Relaxed point defects in Rh2WO6 (P42/mnm)

Each is one defect in a periodic cell, named by the atoms that it adds and removes. Nearby atoms may have rearranged, and its site needn't be the most stable one. Unless it was free, the lattice is the bulk crystal's, which may come from another functional.

One O vacancy (O59Rh20W10, charge +1, atomic moments summing to 1 μB), loosely relaxed in r2SCAN:
89
Lattice="0 4.6191 9.0931 9.2383 4.6191 0 -4.6191 9.2383 0" pbc="T T T"
O 3.249 3.246 0.004
O -1.392 3.261 0.048
W 4.665 4.668 0.035
O 6.032 6.015 0.031
O -1.38 7.839 0.01
W 4.617 9.23 0.035
O 5.991 10.633 0.038
W -0.007 4.644 0.076
Rh 2.364 2.291 1.416
O 0.959 3.671 1.385
O 5.523 3.699 1.43
O 3.699 5.541 1.415
O 8.399 5.531 1.383
O -0.915 5.59 1.44
O 5.528 8.292 1.429
O -3.721 8.396 1.386
O 0.902 8.367 1.436
O -0.865 10.105 1.413
O 3.659 10.136 1.408
Rh 2.302 6.946 1.522
Rh -2.327 6.964 1.544
Rh 2.27 11.52 1.538
Rh 6.961 6.925 1.552
Rh 0.05 4.64 3.003
Rh 4.606 4.611 3.036
Rh 4.584 9.209 3.004
Rh 0.023 9.256 3.022
Rh 4.611 13.851 2.997
O 6.003 5.992 3.139
O 1.449 6.063 3.111
O 3.173 7.801 3.119
O -1.365 7.871 3.135
O 7.89 7.858 3.12
O -3.218 10.618 3.051
O 5.981 10.62 3.121
O 1.425 10.669 3.124
O 3.162 12.431 3.108
O -1.383 12.456 3.184
O 0.918 3.698 4.54
O -0.901 5.54 4.521
W -2.32 6.934 4.476
W 6.945 6.932 4.485
O 5.568 8.328 4.51
O -0.94 10.142 4.547
O 3.708 10.176 4.545
W -2.316 11.518 4.492
O 5.549 12.934 4.517
O 3.705 14.791 4.526
O 3.673 5.516 4.578
W 2.295 6.929 4.641
O 0.91 8.295 4.559
W 2.318 11.546 4.613
O 0.91 12.935 4.583
O 3.271 7.879 5.887
O -1.448 7.81 5.979
O 7.803 7.801 5.969
O 1.381 10.591 5.957
O -3.191 10.667 5.981
O 6.08 10.682 5.987
O -1.423 12.413 5.984
O 3.258 12.479 5.958
O 1.402 15.272 5.959
Rh -0.015 4.609 6.074
O 1.372 6.02 6.056
Rh -0.03 9.205 6.08
Rh 4.666 9.258 6.059
Rh -0.023 13.853 6.099
Rh 4.642 13.88 6.064
Rh 2.34 11.514 7.544
Rh 2.279 16.132 7.535
Rh -2.288 11.525 7.58
Rh 6.932 11.591 7.582
Rh 2.286 6.969 7.691
O 0.847 8.346 7.69
O 5.53 8.35 7.668
O -0.902 10.099 7.669
O 3.77 10.127 7.652
O 8.344 10.204 7.701
O 0.938 12.893 7.666
O -3.666 12.957 7.701
O 5.52 12.994 7.666
O -0.976 14.782 7.716
O 3.734 14.753 7.656
W 0.012 13.827 9.023
W 4.49 18.348 9.026
O 1.403 10.613 9.081
O 3.247 12.459 9.073
O 1.361 15.226 9.067
O 3.197 17.062 9.074

One interstitial O atom (O61Rh20W10, charge -1, atomic moments summing to 0.9 μB), relaxed in r2SCAN:
91
Lattice="0 4.6191 9.0931 9.2383 4.6191 0 -4.6191 9.2383 0" pbc="T T T"
O -1.368 3.202 0.035
O -1.27 7.629 0.007
O 1.35 10.629 0.04
W 4.599 4.626 0.07
O 5.97 6.028 0.07
O 3.167 12.424 0.072
W 4.563 13.876 0.16
O 0.921 1.494 0.388
O 5.515 3.659 1.432
O -0.837 5.435 1.434
O 3.614 5.574 1.388
O -3.662 8.232 1.411
O 0.782 8.391 1.407
O 5.492 8.385 1.419
O 3.736 10.111 1.424
O 0.952 3.815 1.457
Rh -2.258 6.83 1.521
Rh 2.227 7.005 1.479
O -0.907 10.13 1.54
Rh 2.271 2.329 1.571
O 8.035 5.341 1.555
Rh 6.899 6.963 1.578
Rh 2.295 11.49 1.565
Rh 4.582 4.613 2.978
Rh 0.073 4.661 3.035
Rh 4.597 9.224 3.011
Rh 4.662 13.855 2.995
O 5.954 6.032 3.122
O 1.442 6.104 3.095
O -1.404 7.804 3.115
O 3.127 7.86 3.065
O 7.938 7.88 3.128
Rh -0.028 9.208 3.05
O -1.397 12.401 3.127
O 3.288 12.433 3.129
O 1.386 10.536 3.167
O 6.029 10.593 3.154
O -3.183 10.697 3.158
O 0.914 12.88 4.446
O 3.753 5.613 4.52
W -2.279 6.907 4.535
W 6.956 6.957 4.451
O 5.562 8.307 4.531
O 3.727 10.195 4.529
W 2.314 11.528 4.468
O 3.717 14.762 4.494
O 0.982 3.712 4.581
O -0.888 5.556 4.564
W 2.321 6.942 4.6
O 0.883 8.258 4.59
O -0.929 10.141 4.638
O 5.582 12.941 4.552
W -2.283 11.568 4.664
O 3.198 8.029 5.886
O 1.592 15.249 5.923
O 1.459 5.941 5.951
O -1.398 7.779 6.022
O 7.805 7.818 5.978
O -3.281 10.638 5.969
O 1.426 10.648 5.98
O 6.08 10.649 5.995
O 3.162 12.428 5.964
O -1.347 12.546 5.982
Rh 0.13 13.913 6.01
Rh -0.004 4.582 6.107
Rh 0.024 9.2 6.128
Rh 4.646 9.302 6.061
Rh 4.587 13.833 6.063
O 4.339 6.018 7.368
Rh 2.596 6.835 7.451
Rh 6.953 11.503 7.609
Rh -2.332 11.559 7.568
Rh 2.28 11.563 7.558
O 0.875 12.99 7.647
Rh 2.281 16.201 7.591
O 0.956 8.154 7.707
O 5.511 8.435 7.673
O 8.307 10.032 7.692
O -0.952 10.121 7.666
O 3.737 10.155 7.66
O -3.833 12.909 7.705
O 5.536 12.9 7.671
O 3.672 14.808 7.669
O -1.934 14.357 8.461
W 0.041 9.181 8.995
O 1.345 10.62 9.043
W 4.595 13.851 9.013
W -0.202 13.974 8.98
O 3.272 7.804 9.091
O 3.198 12.519 9.058
O 6.03 15.199 9.061

One interstitial Rh atom (O60Rh21W10, charge +3), loosely relaxed in r2SCAN:
91
Lattice="0 4.6191 9.0931 9.2383 4.6191 0 -4.6191 9.2383 0" pbc="T T T"
O 1.419 1.464 0.045
O 3.197 3.351 0.04
O -1.439 7.862 0.013
W 4.592 9.22 0.011
O 6.021 10.548 0.002
W 4.647 4.671 0.061
Rh -2.396 9.21 1.146
O 5.559 3.708 1.414
O 8.361 5.477 1.425
O 3.722 5.61 1.432
O 5.526 8.312 1.415
O 0.846 8.392 1.414
O 3.712 10.143 1.422
O -0.769 10.315 1.427
O 0.819 3.78 1.464
O -0.86 5.483 1.454
Rh 6.959 6.946 1.504
Rh 2.272 6.952 1.535
Rh 2.309 11.541 1.526
O 5.277 12.698 1.474
Rh 2.303 2.528 1.587
Rh -2.31 6.743 1.569
Rh 4.67 4.679 3.019
Rh 4.63 9.237 3.022
Rh 0.014 9.279 3.031
Rh 4.559 13.805 3.048
Rh -0.034 4.621 3.052
O 6.114 6.056 3.09
O -1.433 7.77 3.129
O 7.795 7.833 3.113
O 3.203 7.881 3.129
O -3.229 10.63 3.148
O 1.436 10.671 3.111
O 3.139 12.434 3.11
O 3.249 3.329 3.17
O 1.362 6.006 3.151
O 6.073 10.581 3.155
O 3.727 5.582 4.538
W 2.3 6.939 4.493
O 0.891 8.316 4.549
O 3.694 10.173 4.547
W -2.31 11.578 4.521
O 0.917 3.699 4.56
O -0.903 5.579 4.6
W 6.933 6.954 4.591
O 5.513 8.281 4.556
O -0.904 10.202 4.554
W 2.326 11.546 4.62
W 6.923 11.55 4.644
O 0.914 12.94 4.559
O 5.527 12.911 4.563
O 3.735 14.826 4.565
O 1.386 15.215 5.94
O 1.481 6.05 6.014
O 3.159 7.826 5.989
O -1.416 7.899 5.978
O 7.861 7.906 5.952
O 1.401 10.606 5.966
O 5.976 10.589 5.964
O -3.166 10.669 5.996
O -1.471 12.462 6.008
O 3.257 12.495 5.957
Rh 0.039 4.658 6.092
Rh 4.583 9.211 6.077
Rh -0.005 9.257 6.086
Rh -0.024 13.849 6.067
Rh 4.643 13.895 6.084
Rh 2.354 11.505 7.543
Rh 6.891 11.586 7.535
Rh 2.293 16.189 7.492
Rh 2.349 6.951 7.597
O 8.316 10.225 7.639
Rh -2.347 11.561 7.589
O 0.942 12.88 7.622
O 0.948 8.321 7.666
O 5.458 8.328 7.667
O 3.764 10.136 7.659
O -0.931 10.207 7.676
O -3.726 12.933 7.706
O 5.474 12.934 7.668
O -0.899 14.804 7.707
O 3.734 14.803 7.663
O -1.381 7.878 9.039
W 0.001 9.243 8.994
W 9.062 9.222 8.996
W 0.182 13.882 8.957
O 1.456 15.226 9.031
O 3.148 17.123 9.028
O 1.393 10.63 9.075
O 6.038 10.634 9.077
O 3.188 12.473 9.092

One interstitial W atom (O60Rh20W11, charge +6, atomic moments summing to 1.9 μB), loosely relaxed in r2SCAN:
91
Lattice="0 4.6191 9.0931 9.2383 4.6191 0 -4.6191 9.2383 0" pbc="T T T"
O 1.571 1.259 0.018
O 3.332 3.019 0.018
W 4.708 4.654 0.041
O 6.013 6.012 0.032
O -1.159 8.117 0.003
W -0.958 10.175 0.016
O 3.162 12.412 0.014
W 4.489 13.759 0.069
O 5.533 3.622 1.396
O 0.868 3.836 1.41
O 3.664 5.526 1.355
O -0.884 5.572 1.43
O 8.295 5.578 1.403
O -3.708 8.31 1.409
O 5.477 8.384 1.395
O 3.731 10.11 1.423
Rh -2.26 6.994 1.539
Rh 6.906 6.993 1.54
Rh 2.257 11.429 1.519
Rh 2.2 2.393 1.649
Rh 2.342 6.929 1.606
O 0.892 8.342 1.826
O -0.963 10.19 1.855
Rh 4.614 4.618 2.936
Rh -0.014 4.696 3.025
Rh 4.631 9.257 3.008
O 3.197 12.347 3.028
Rh 4.566 13.834 2.996
O 6.007 6.014 3.079
O 1.413 6.062 3.135
O 7.856 7.922 3.112
O 6.04 10.702 3.076
O 3.166 3.302 3.165
O -1.426 7.832 3.181
O 3.205 7.862 3.15
O 1.424 10.601 3.156
O -3.34 10.656 3.176
Rh -0.029 9.253 3.25
O 3.687 5.595 4.419
W 6.936 6.939 4.449
O 0.963 12.92 4.423
O 0.851 3.727 4.542
O 5.552 8.344 4.515
W -2.399 11.6 4.534
O 3.678 14.781 4.527
O -0.965 5.555 4.569
W 2.282 6.94 4.598
O 3.729 10.166 4.554
W 2.359 11.532 4.56
W 6.886 11.58 4.611
O 5.524 12.977 4.551
O 0.892 8.292 4.695
O -1.004 10.212 4.666
Rh 0.004 13.882 5.844
O 1.336 5.977 5.937
O 6.018 6.066 5.906
O 3.234 7.871 5.94
O 1.406 10.592 5.922
O -1.454 12.533 5.936
O 3.311 12.483 5.903
O 7.758 7.795 6.013
O -1.442 7.878 6.01
O 5.989 10.618 5.981
Rh -0.083 4.61 6.086
Rh 4.628 9.225 6.068
O -3.236 10.788 6.061
Rh 4.637 13.921 6.087
Rh -0.047 9.279 6.158
O 0.939 12.941 7.234
O 3.695 5.557 7.265
Rh 2.386 11.506 7.425
Rh 2.243 6.974 7.461
Rh 2.217 16.134 7.548
Rh 6.917 11.531 7.562
Rh -2.298 11.706 7.574
O 5.484 8.336 7.66
O 0.913 8.371 7.726
O 3.733 10.076 7.676
O 8.325 10.121 7.698
O -0.964 10.274 7.697
O 5.531 12.945 7.688
O -3.785 13.011 7.669
O 3.673 14.827 7.675
W -0.121 9.25 9.048
O 1.251 10.874 9.045
O 3.017 12.643 9.047
W 4.703 13.992 9.019
O -1.426 7.89 9.073
W 0.925 12.953 9.076
O 1.123 15.012 9.086
O 6.034 15.34 9.08

One interstitial W atom (O60Rh20W11, charge +4), loosely relaxed in r2SCAN:
91
Lattice="0 4.6191 9.0931 9.2383 4.6191 0 -4.6191 9.2383 0" pbc="T T T"
O -1.418 3.249 0.001
W 0.002 4.584 0.027
O 6.009 6.052 0.032
O -1.376 7.829 0.027
O 1.267 10.625 0.021
W 4.565 9.201 0.103
O 5.955 10.623 0.069
O 3.207 12.448 0.083
O 0.838 3.416 1.383
O 5.442 3.758 1.434
O 3.607 5.326 1.429
O -0.916 5.502 1.442
O 8.572 5.648 1.381
O 5.518 8.253 1.445
O 0.837 8.392 1.434
O -3.588 8.593 1.388
O 3.58 10.132 1.429
Rh 3.315 2.899 1.507
Rh 2.287 6.875 1.509
Rh 6.977 6.936 1.537
O -1.181 10.144 1.468
W -3.17 10.718 1.512
Rh -2.314 6.942 1.55
Rh 2.204 11.54 1.55
Rh 0.051 4.59 3.007
Rh 4.557 9.196 2.987
Rh -0.054 9.278 3.037
Rh 4.621 4.644 3.119
O 1.451 6.007 3.107
O 5.987 6.014 3.112
O 3.162 7.765 3.085
O 7.915 7.818 3.126
O -1.4 7.874 3.145
O 5.943 10.612 3.09
O 1.328 10.718 3.13
O 3.127 12.4 3.094
Rh 4.538 13.79 3.08
O -3.278 10.633 3.357
O -1.336 12.385 3.424
O -0.929 5.504 4.483
W 6.924 6.924 4.461
O 0.898 8.322 4.53
O 5.559 8.331 4.5
O 3.671 10.147 4.533
W 6.882 11.522 4.451
O 0.953 3.678 4.584
O 3.71 5.569 4.644
W 2.28 6.939 4.582
O -1.002 10.138 4.592
W 2.271 11.525 4.627
O 5.458 12.855 4.558
O 0.981 12.997 4.626
O 3.603 14.698 4.566
W -2.245 11.582 4.854
O 1.282 5.992 5.895
O 3.257 7.913 5.902
Rh -0.072 4.566 6.036
O 6.04 6.088 6.001
O 7.813 7.724 5.981
O -1.483 7.796 5.955
Rh 4.669 9.273 6.039
O 1.327 10.586 5.955
O 6.063 10.687 5.969
O 3.217 12.432 5.984
Rh -0.07 9.181 6.075
O -3.269 10.564 6.071
O -1.315 12.487 6.149
Rh 4.574 13.821 6.11
Rh 0.057 13.915 6.142
Rh 2.303 6.942 7.381
Rh 2.303 11.503 7.547
O 0.863 8.319 7.622
O 5.707 8.399 7.63
O 8.149 10.137 7.591
O 3.769 10.252 7.596
Rh -2.31 11.469 7.631
Rh 6.869 11.619 7.558
O -3.76 12.791 7.604
Rh 2.308 16.111 7.573
O -0.913 10.074 7.702
O 0.943 12.896 7.684
O 5.475 13.004 7.696
O 3.691 14.684 7.695
O -0.957 14.773 7.655
O 1.293 5.919 8.745
O 3.355 7.901 8.704
W 9.062 9.098 8.79
W 4.705 9.325 8.906
W 0.032 13.786 8.993
O 1.387 10.539 9.087
O 3.223 12.413 9.09

O in place of one W atom (O61Rh20W9, charge +2), loosely relaxed in r2SCAN:
90
Lattice="0 4.6191 9.0931 9.2383 4.6191 0 -4.6191 9.2383 0" pbc="T T T"
O 1.474 1.518 0.018
O -1.325 3.213 0.006
O 3.262 3.263 0.033
O 1.388 6.025 0.032
O 6.06 6.015 0.043
O 3.24 7.838 0.006
W 4.642 4.635 0.059
W -0.022 4.658 0.077
O 0.94 3.727 1.443
O 5.585 3.696 1.411
O -0.975 5.575 1.412
O 3.728 5.575 1.432
O 0.868 8.333 1.414
O 5.556 8.35 1.41
O -0.86 10.138 1.435
O 3.731 10.077 1.436
Rh 2.339 2.302 1.511
Rh -2.426 7.04 1.54
Rh 2.307 6.954 1.546
O -3.76 8.339 1.502
Rh 2.322 11.505 1.489
O 8.452 5.727 1.613
Rh 7 6.902 1.571
Rh -0.032 4.616 3.022
Rh 4.67 4.64 3.017
Rh -0.01 9.21 3.016
Rh 4.666 9.242 3.026
Rh 4.601 13.837 2.957
O 1.373 6.011 3.128
O 6.074 6.057 3.133
O -1.439 7.814 3.109
O 7.778 7.847 3.144
O 3.263 7.855 3.148
O -3.212 10.589 3.089
O 1.403 10.613 3.141
O 6.06 10.67 3.118
O 3.205 12.442 3.077
O -1.333 12.473 3.147
W -2.28 11.508 4.446
O 0.951 3.687 4.5
O 3.697 5.524 4.531
W 2.315 6.933 4.498
O 0.92 8.293 4.543
O -0.922 10.14 4.539
O 3.716 10.168 4.539
W 2.325 11.531 4.531
O 0.929 12.933 4.548
O 5.551 12.917 4.526
O -0.908 5.535 4.591
O 5.574 8.326 4.581
W 6.946 11.531 4.615
O 3.688 14.772 4.553
W 6.93 6.927 4.651
O 1.327 15.225 5.937
O 1.451 6.046 6.014
O -1.37 7.844 5.975
O 3.185 7.821 5.965
O 7.923 7.827 5.998
O 1.428 10.643 5.965
O 5.999 10.622 5.984
O -3.186 10.657 5.956
O -1.418 12.383 5.968
O 3.227 12.428 5.973
Rh 0.13 4.562 6.1
Rh 0.024 9.249 6.084
Rh 4.6 9.226 6.082
Rh -0.044 13.818 6.068
Rh 4.64 13.846 6.055
Rh -2.363 11.585 7.532
O -3.59 12.961 7.515
Rh 2.288 16.138 7.548
Rh 2.297 6.966 7.62
Rh 2.331 11.525 7.577
Rh 6.955 11.523 7.579
O 3.67 14.702 7.634
O 0.929 8.413 7.681
O 5.519 8.358 7.679
O -0.881 10.139 7.679
O 3.753 10.136 7.686
O 8.324 10.07 7.652
O 0.894 12.893 7.678
O 5.577 12.946 7.674
O -0.926 14.798 7.656
O 8.407 9.429 8.804
W -0.026 13.836 9.036
O 3.246 16.83 9.04
O -1.469 12.545 9.087
W 4.628 13.853 9.058
O 1.371 15.214 9.059
O 5.932 15.303 9.071

Rh in place of one O atom (O59Rh21W10, charge +1, atomic moments summing to 2 μB), loosely relaxed in r2SCAN:
90
Lattice="0 4.6191 9.0931 9.2383 4.6191 0 -4.6191 9.2383 0" pbc="T T T"
O -1.393 3.25 0.015
W -0.024 4.643 0.04
O -1.423 7.911 0.025
W 4.589 9.263 0.001
O 5.948 10.664 0.03
O 0.918 3.672 1.395
O 5.527 3.724 1.436
O 3.741 5.512 1.43
O -0.929 5.584 1.41
O 0.944 8.324 1.429
O 5.492 8.355 1.419
O 3.659 10.112 1.433
O -0.785 10.189 1.419
Rh 2.35 2.339 1.543
O 8.233 5.536 1.481
Rh 2.336 6.904 1.511
Rh 6.877 6.983 1.533
O -3.778 8.367 1.45
Rh -2.36 6.953 1.558
Rh 2.284 11.522 1.553
Rh 0.015 4.634 2.982
Rh 4.658 4.656 3.05
Rh 4.582 9.224 3.023
Rh 0.044 9.257 3.024
Rh 4.584 13.845 3.04
O 1.452 6.038 3.103
O 6.025 6.077 3.118
O 3.19 7.798 3.099
O 7.816 7.846 3.108
O -1.376 7.888 3.115
O -3.245 10.618 3.112
O 5.962 10.627 3.128
O 1.439 10.663 3.149
O 3.157 12.427 3.127
O 3.296 3.296 3.231
O 0.92 3.703 4.506
O -0.912 5.568 4.492
W -2.305 6.944 4.463
O 5.568 8.353 4.542
O -0.923 10.168 4.522
W -2.298 11.552 4.467
O 5.553 12.954 4.521
O 3.713 5.557 4.579
W 6.931 6.945 4.566
W 2.321 6.951 4.602
O 0.908 8.298 4.566
O 3.714 10.188 4.565
W 2.316 11.557 4.637
O 0.938 12.945 4.585
O 3.681 14.799 4.568
O 5.979 6.008 5.939
O 3.285 7.923 5.867
O 7.843 7.859 5.949
Rh 0.01 4.622 6.027
O 1.399 6.01 5.97
O -1.459 7.826 5.962
O 1.365 10.596 5.963
O -3.18 10.687 5.978
O 6.058 10.708 5.969
O -1.454 12.424 6.001
O 3.272 12.481 5.978
Rh -0.046 9.222 6.074
Rh 4.671 9.285 6.065
Rh -0.031 13.839 6.092
Rh 4.658 13.892 6.07
Rh 2.328 11.517 7.539
Rh 2.301 16.137 7.504
Rh 2.302 6.997 7.552
O 8.265 10.154 7.583
Rh -2.344 11.554 7.572
Rh 6.895 11.601 7.559
O -3.761 12.971 7.626
O 3.714 14.759 7.632
O 0.844 8.333 7.668
O 5.546 8.325 7.668
O -0.923 10.142 7.673
O 3.729 10.141 7.665
O 0.917 12.899 7.662
O 5.542 13.007 7.683
O -0.865 14.809 7.698
O 3.223 7.864 9.092
W 4.63 9.235 9.085
W 8.864 9.29 9.087
O 1.4 10.601 9.073
O 6.002 10.627 9.088
O 3.239 12.46 9.059
W 0.147 13.844 9.08
Rh -2.775 14.38 9.077
O 1.442 15.217 9.058
O 3.202 16.975 9.071

Rh in place of one O atom (O59Rh21W10, charge +3), loosely relaxed in r2SCAN:
90
Lattice="0 4.6191 9.0931 9.2383 4.6191 0 -4.6191 9.2383 0" pbc="T T T"
O -1.416 3.255 0.037
O 5.988 6.045 0.004
O -1.385 7.861 0.037
O 5.971 10.645 0.049
W 0.003 4.617 0.057
W 4.602 9.246 0.063
O 0.927 3.639 1.407
O 5.453 3.73 1.435
O 3.709 5.482 1.434
O 8.317 5.538 1.407
O -0.919 5.579 1.419
O -3.788 8.35 1.421
O 5.511 8.312 1.432
O 0.941 8.357 1.421
O -0.791 10.137 1.418
O 3.616 10.167 1.391
Rh 2.33 2.248 1.503
Rh 2.322 6.92 1.509
Rh 6.92 6.923 1.539
Rh 2.23 11.548 1.494
Rh -2.336 6.953 1.556
Rh 4.575 4.606 3.03
Rh 0.029 4.661 2.968
Rh 0.11 9.239 3.009
Rh 4.551 9.234 3.003
Rh 4.475 13.858 2.977
O 3.135 3.206 3.105
O 5.969 5.985 3.132
O 1.455 6.056 3.097
O -1.285 7.792 3.128
O 3.175 7.786 3.113
O 7.865 7.886 3.098
O 5.948 10.64 3.134
O 1.425 10.667 3.105
O 3.036 12.385 3.084
Rh -2.566 9.907 3.347
W 6.904 6.964 4.448
O 0.887 3.739 4.539
O -0.928 5.515 4.517
W -2.273 6.86 4.491
O 5.527 8.352 4.505
O 5.618 13.04 4.485
O 3.677 14.817 4.507
O 3.677 5.516 4.603
W 2.316 6.929 4.628
O 0.946 8.309 4.571
O -0.89 10.164 4.551
O 3.691 10.172 4.561
W 2.302 11.56 4.629
O 0.901 12.934 4.587
W -2.297 11.802 4.688
O 1.329 5.999 5.963
O 6.055 6.082 5.96
O -1.446 7.806 5.963
O 7.79 7.805 5.959
O 3.267 7.875 5.958
O 1.365 10.593 5.984
O -3.237 10.726 6.017
O 6.042 10.711 5.971
O 3.262 12.498 5.957
Rh -0.066 4.609 6.091
Rh -0.038 9.209 6.076
Rh 4.655 9.278 6.07
O -1.293 12.452 6.123
Rh 0.061 13.902 6.116
Rh 4.641 13.928 6.054
Rh 2.277 6.952 7.524
Rh 2.329 11.54 7.543
Rh 2.333 16.152 7.545
O 0.843 8.337 7.649
O 3.748 10.204 7.641
Rh -2.304 11.526 7.62
Rh 6.886 11.608 7.578
O 5.505 13.052 7.647
O 3.73 14.743 7.638
O 5.608 8.35 7.66
O -0.914 10.09 7.682
O 8.271 10.194 7.67
O -3.717 12.926 7.674
O 0.954 12.916 7.68
O -0.936 14.806 7.666
O 3.258 7.911 8.964
W 4.619 9.229 9.027
W 9.202 9.236 9.021
W 0.005 13.858 9.011
O 1.376 15.238 9.037
O 1.395 5.986 9.051
O 1.403 10.597 9.072
O 3.246 12.454 9.075
O 3.214 17.109 9.075

Rh in place of one O atom (O59Rh21W10, charge +5, atomic moments summing to 1.9 μB), loosely relaxed in r2SCAN:
90
Lattice="0 4.6191 9.0931 9.2383 4.6191 0 -4.6191 9.2383 0" pbc="T T T"
O -1.433 3.258 0.03
W -0.01 4.621 0.045
O 5.968 6.039 0.006
O -1.386 7.868 0.022
O 5.991 10.648 0.028
W 4.612 9.245 0.054
O 0.899 3.633 1.417
O 5.462 3.72 1.447
O 3.699 5.488 1.449
O 8.3 5.543 1.405
O -0.912 5.59 1.413
O -3.818 8.35 1.401
O 0.958 8.339 1.431
O 5.512 8.323 1.43
O -0.786 10.149 1.431
O 3.642 10.183 1.385
Rh 2.295 2.265 1.536
Rh 2.325 6.922 1.514
Rh 6.907 6.925 1.533
Rh -2.335 6.96 1.538
Rh 2.264 11.564 1.494
Rh 4.575 4.596 3.045
Rh 0.034 4.66 2.964
Rh 0.167 9.245 3.005
Rh 4.554 9.245 3.003
Rh 4.431 13.866 2.967
O 3.106 3.179 3.117
O 5.96 5.985 3.134
O 1.464 6.05 3.094
O -1.327 7.829 3.129
O 3.182 7.793 3.109
O 7.852 7.899 3.087
O 1.473 10.677 3.096
O 5.958 10.666 3.135
O 3.096 12.4 3.081
Rh -2.461 9.653 3.264
W 6.893 6.984 4.44
O 0.907 3.723 4.537
O -0.923 5.529 4.515
O 5.518 8.362 4.511
O -0.887 10.211 4.525
W 6.95 11.43 4.548
O 5.592 13.09 4.462
O 3.683 14.848 4.499
O 3.693 5.519 4.605
W 2.319 6.924 4.631
O 0.953 8.305 4.573
O 3.691 10.17 4.567
O 0.916 12.932 4.584
W 2.303 11.551 4.653
W -2.264 11.796 4.719
O 1.341 5.999 5.965
O 6.068 6.09 5.968
O -1.454 7.824 5.953
O 7.776 7.817 5.96
O 3.26 7.861 5.97
O 1.365 10.595 5.984
O -3.231 10.712 5.964
O 6.004 10.7 5.976
O 3.263 12.508 5.955
Rh 4.632 13.944 6.036
Rh -0.061 4.608 6.088
Rh -0.043 9.209 6.069
Rh 4.628 9.26 6.082
O -1.278 12.486 6.106
Rh 0.085 13.919 6.116
Rh 2.271 6.954 7.545
Rh -2.292 11.532 7.599
Rh 2.33 11.535 7.556
Rh 6.872 11.61 7.582
O 5.497 13.058 7.634
O 3.725 14.755 7.626
Rh 2.331 16.156 7.552
O 0.838 8.339 7.651
O 5.564 8.321 7.677
O -0.905 10.1 7.672
O 3.714 10.158 7.662
O 8.257 10.204 7.663
O -3.718 12.917 7.655
O 0.965 12.929 7.685
O -0.93 14.813 7.674
W -0.021 4.622 8.988
O 3.215 7.868 9.045
W 0.004 13.877 9.009
O 1.38 5.98 9.068
W 4.611 9.214 9.058
O 1.407 10.598 9.083
O 3.255 12.449 9.081
O 1.384 15.235 9.054
O 3.204 17.117 9.072

Rh in place of one O atom (O59Rh21W10, charge -1), loosely relaxed in r2SCAN:
90
Lattice="0 4.6191 9.0931 9.2383 4.6191 0 -4.6191 9.2383 0" pbc="T T T"
O 1.409 1.359 0.006
O -1.418 3.266 0.029
W 0.018 4.606 0.039
O 5.99 6.052 0.001
W 4.59 9.244 0.021
O 3.227 12.486 0.013
W 4.599 13.869 0.048
O -1.39 7.875 0.063
O 5.973 10.625 0.062
O 0.958 3.651 1.399
O 5.455 3.728 1.425
O 3.735 5.497 1.42
O -0.891 5.564 1.418
O 8.243 5.598 1.369
O -3.734 8.273 1.406
O 0.935 8.346 1.406
O 5.475 8.339 1.435
O 3.619 10.139 1.388
O -0.766 10.162 1.427
Rh 2.4 2.293 1.527
Rh 2.324 6.916 1.503
Rh 6.886 6.971 1.536
Rh 2.219 11.524 1.492
Rh -2.314 6.915 1.566
Rh 4.43 13.813 2.89
Rh 4.601 4.626 3.03
Rh 0.036 4.652 2.968
Rh 0.109 9.235 3.012
Rh 4.543 9.228 3.018
O 3.205 3.249 3.096
O 5.977 6.017 3.13
O 1.462 6.05 3.102
O -1.302 7.808 3.127
O 3.166 7.786 3.115
O 7.849 7.905 3.1
O 1.423 10.644 3.109
O 5.945 10.611 3.135
O 2.994 12.34 3.1
Rh -2.669 9.96 3.437
O 5.555 12.975 4.446
O 0.891 3.726 4.518
O -0.928 5.53 4.501
W -2.283 6.874 4.477
W 6.933 6.942 4.466
O 5.524 8.335 4.516
O -0.805 10.238 4.546
O 3.671 14.811 4.478
O 3.685 5.534 4.604
W 2.31 6.924 4.627
O 0.941 8.299 4.586
O 3.681 10.164 4.579
W 2.279 11.557 4.626
W -2.293 11.734 4.609
O 0.895 12.935 4.601
O -1.466 7.817 5.941
O 1.335 5.985 5.959
O 6.063 6.074 5.961
O 7.805 7.816 5.952
O 3.257 7.872 5.965
O 1.365 10.581 5.997
O 6.062 10.683 5.97
O 3.25 12.499 5.953
Rh 4.652 13.914 6.044
Rh -0.049 4.606 6.07
Rh -0.045 9.222 6.083
Rh 4.657 9.268 6.079
O -3.213 10.734 6.057
O -1.364 12.479 6.139
Rh 0.029 13.888 6.13
Rh 2.27 6.939 7.531
Rh 2.322 11.544 7.532
Rh 2.346 16.169 7.544
O 3.776 10.242 7.631
Rh -2.33 11.562 7.642
Rh 6.918 11.574 7.57
O 3.742 14.757 7.635
O 0.83 8.31 7.661
O 5.626 8.363 7.671
O -0.919 10.127 7.696
O 8.33 10.14 7.66
O 0.925 12.901 7.681
O -3.773 12.977 7.665
O 5.521 13.016 7.651
O -0.943 14.803 7.683
O 3.256 7.954 8.91
W 4.615 9.239 9.023
W 0.008 13.86 9.036
O 1.375 15.229 9.013
O 1.414 10.589 9.064
O 3.242 12.465 9.061
